Relaxed surfaces of FeAuPd6 (C2/m)

Miller indices refer to the conventional cell with roughly a = 8.8 Å, b = 3.9 Å, c = 7.8 Å, beta = 116.6°. A slab's termination, or an adsorbate's site, needn't be the most stable one. Unless it was free, the lattice is the bulk crystal's, which may come from another functional.

A (31-2) slab (5 Au, 5 Fe and 30 Pd atoms, net moment 25.8 μB), relaxed in r2SCAN:
40
Lattice="7.317 0 0 -0.9997 7.2542 0 0 0 23.4396" pbc="T T F"
Au 4.182 0.612 7.115
Pd 6.824 1.497 7.231
Pd 2.043 2.466 7.178
Pd 4.806 3.346 7.213
Pd 2.611 5.127 7.186
Pd 0.535 6.929 7.193
Pd 5.335 6.025 7.251
Fe 0.015 4.234 7.443
Fe 7.311 0.011 9.419
Pd 2.58 0.906 9.433
Pd 1 5.483 9.427
Pd 5.295 1.794 9.496
Pd 0.503 2.717 9.467
Au 3.147 3.637 9.466
Pd 5.778 4.54 9.515
Pd 3.737 6.372 9.458
Pd 5.77 0.288 11.708
Pd 0.98 1.206 11.654
Pd 3.715 2.114 11.72
Fe 6.274 3.014 11.72
Pd 1.515 3.913 11.72
Pd -0.54 5.739 11.731
Au 2.115 6.641 11.72
Pd 4.25 4.822 11.786
Pd 6.77 1.487 13.925
Pd -0.065 4.234 13.943
Pd 4.23 0.544 14.013
Au 2.084 2.39 13.974
Pd 4.727 3.311 13.973
Pd 2.65 5.122 14.006
Fe 5.236 6.017 14.02
Pd 0.494 6.91 13.982
Fe 5.215 1.794 15.997
Pd 7.212 0.003 16.189
Pd 0.424 2.682 16.227
Pd 5.724 4.53 16.209
Pd 3.695 6.353 16.247
Pd 2.619 0.9 16.254
Pd 3.187 3.561 16.262
Au 1.048 5.416 16.325

A (112) slab (5 Au, 5 Fe and 30 Pd atoms, net moment 26.1 μB), relaxed in r2SCAN:
40
Lattice="4.8044 0 0 -0.0298 11.0358 0 0 0 23.4285" pbc="T T F"
Au 3.141 11.015 7.124
Pd 0.767 1.372 7.198
Pd 3.193 2.827 7.189
Pd 0.786 4.172 7.174
Pd 0.755 6.864 7.176
Pd 3.132 8.168 7.203
Pd 0.76 9.574 7.233
Fe 3.191 5.483 7.415
Pd 1.604 5.58 9.403
Pd 3.994 6.927 9.428
Fe 1.563 8.278 9.401
Pd 3.929 9.625 9.443
Pd 3.973 1.321 9.512
Au 1.57 2.746 9.469
Pd 3.982 4.146 9.451
Pd 1.511 10.957 9.503
Pd 0.035 8.36 11.639
Fe 0 0 11.714
Pd 2.37 1.352 11.745
Au -0.015 5.518 11.714
Pd 2.391 6.935 11.657
Pd 2.404 9.684 11.683
Pd 4.739 2.676 11.789
Pd 2.383 4.101 11.772
Pd 3.263 0.078 13.925
Pd 0.801 9.715 13.917
Pd 0.846 1.411 13.985
Fe 3.212 2.758 14.028
Pd 0.78 4.109 14.001
Pd 3.171 5.456 14.025
Pd 0.793 6.89 13.977
Au 3.204 8.29 13.959
Fe 1.584 5.553 16.013
Pd 4.014 1.461 16.195
Pd 1.643 2.868 16.226
Pd 1.582 8.208 16.239
Pd 4.008 9.663 16.23
Au 1.633 0.021 16.305
Pd 4.019 4.172 16.252
Pd 3.989 6.864 16.255

A (001) slab (4 Au, 4 Fe and 24 Pd atoms, net moment 20.8 μB), relaxed in r2SCAN:
32
Lattice="4.8044 0 0 -1.6261 7.1399 0 0 0 28.256" pbc="T T F"
Au -0.071 6.443 7.25
Pd 2.328 5.379 8.147
Pd 0.773 1.798 8.187
Pd 3.214 0.732 8.968
Pd -0.01 4.259 8.957
Pd 2.413 3.214 9.745
Pd -0.846 6.786 9.829
Fe -0.075 2.169 10.628
Fe 1.535 5.732 10.628
Pd 2.311 1.128 11.482
Pd -0.916 4.669 11.479
Pd 4.678 0.053 12.304
Pd 1.464 3.631 12.276
Pd 3.919 2.537 13.204
Pd 0.69 6.106 13.196
Au 1.516 1.474 14.127
Au 3.088 5.032 14.129
Pd 3.914 0.4 15.06
Pd 0.685 3.968 15.052
Pd 3.14 2.874 15.98
Pd -0.074 6.453 15.952
Pd 0.715 1.837 16.777
Pd 2.294 5.377 16.774
Fe 3.069 0.773 17.628
Fe -0.125 4.336 17.628
Pd -0.98 6.86 18.427
Pd 2.191 3.291 18.511
Pd -0.19 2.246 19.299
Pd 1.39 5.773 19.288
Pd 2.276 1.126 20.109
Pd -0.973 4.707 20.069
Au 4.675 0.062 21.006

A (100) slab (3 Au, 3 Fe and 18 Pd atoms, net moment 15.4 μB), relaxed in r2SCAN with the first 8 atoms held:
24
Lattice="3.9077 0 0 0 7.7917 0 0 0 24.1519" pbc="T T F"
Fe 0 0 11.086
Pd 1.954 1.847 11.095
Au 0 3.896 11.086
Pd 1.954 5.944 11.076
Pd 0 1.902 13.032
Pd 0 5.883 13.046
Pd 1.954 3.948 13.075
Pd 1.954 7.759 13.062
Pd 0 0.188 7.12
Pd 0 3.711 7.129
Au 1.954 5.841 7.07
Fe 1.954 1.953 7.422
Pd 1.954 0.005 9.101
Pd 1.954 3.883 9.085
Pd 0 5.882 9.081
Pd 0 1.911 9.157
Au 1.954 1.951 15.023
Pd 0 3.989 15.006
Pd 0 7.71 15.019
Fe 1.954 5.857 15.07
Pd 1.954 3.975 16.915
Pd 0 5.856 16.942
Pd 1.954 7.73 16.939
Pd 0 1.952 16.967
